Relaxed surfaces of KThY2Sb2Te2 (R-3m)

Miller indices refer to the conventional cell with roughly a = 4.4 Å, c = 46.5 Å. A slab's termination, or an adsorbate's site, needn't be the most stable one. Unless it was free, the lattice is the bulk crystal's, which may come from another functional.

A (0001) slab (2 K, 4 Sb, 4 Te, 2 Th and 4 Y atoms), relaxed in r2SCAN+rVV10:
16
Lattice="4.4304 0 0 0 7.6736 0 0 0 31.0417" pbc="T T F"
K 0 0.003 8.181
Te 0 5.067 10.131
Te 2.215 1.332 10.16
Y 2.215 6.371 11.835
Y 0 2.584 11.889
Sb 0 -0.001 13.629
Sb 2.215 3.842 13.644
Th 2.215 1.279 15.521
Th 0 5.116 15.521
Sb 0 2.559 17.413
Sb 2.215 6.39 17.398
Y 2.215 3.861 19.207
Y 0 7.648 19.153
Te 2.215 1.226 20.882
Te 0 5.164 20.91
K 0 2.555 22.861

A (0001) slab with K beyond the crystal's formula (2 K, 2 Sb, 2 Te, 1 Th and 2 Y atoms), relaxed in r2SCAN+rVV10:
9
Lattice="4.4304 0 0 -2.2152 3.8368 0 0 0 31.0417" pbc="T T F"
K 0 0 7.943
Te 2.215 1.279 10.143
Y 0 2.558 11.915
Sb 0 0 13.636
Th 2.215 1.279 15.521
Sb 0 2.558 17.406
Y 0 0 19.126
Te 2.215 1.279 20.898
K 0 2.558 23.099

A (0001) slab with Sb2Te2ThY2 beyond the crystal's formula (1 K, 4 Sb, 4 Te, 2 Th and 4 Y atoms), relaxed in r2SCAN+rVV10:
15
Lattice="4.4304 0 0 -2.2152 3.8368 0 0 0 41.7859" pbc="T T F"
Te 0 0 7.818
Y 2.215 1.279 9.352
Sb 0 2.558 11.314
Th 0 0 13.155
Sb 2.215 1.279 15.058
Y 0 2.558 16.847
Te 0 0 18.556
K 2.215 1.279 20.893
Te 0 2.558 23.23
Y 0 0 24.939
Sb 2.215 1.279 26.728
Th 0 2.558 28.631
Sb 0 0 30.472
Y 2.215 1.279 32.434
Te 0 2.558 33.968
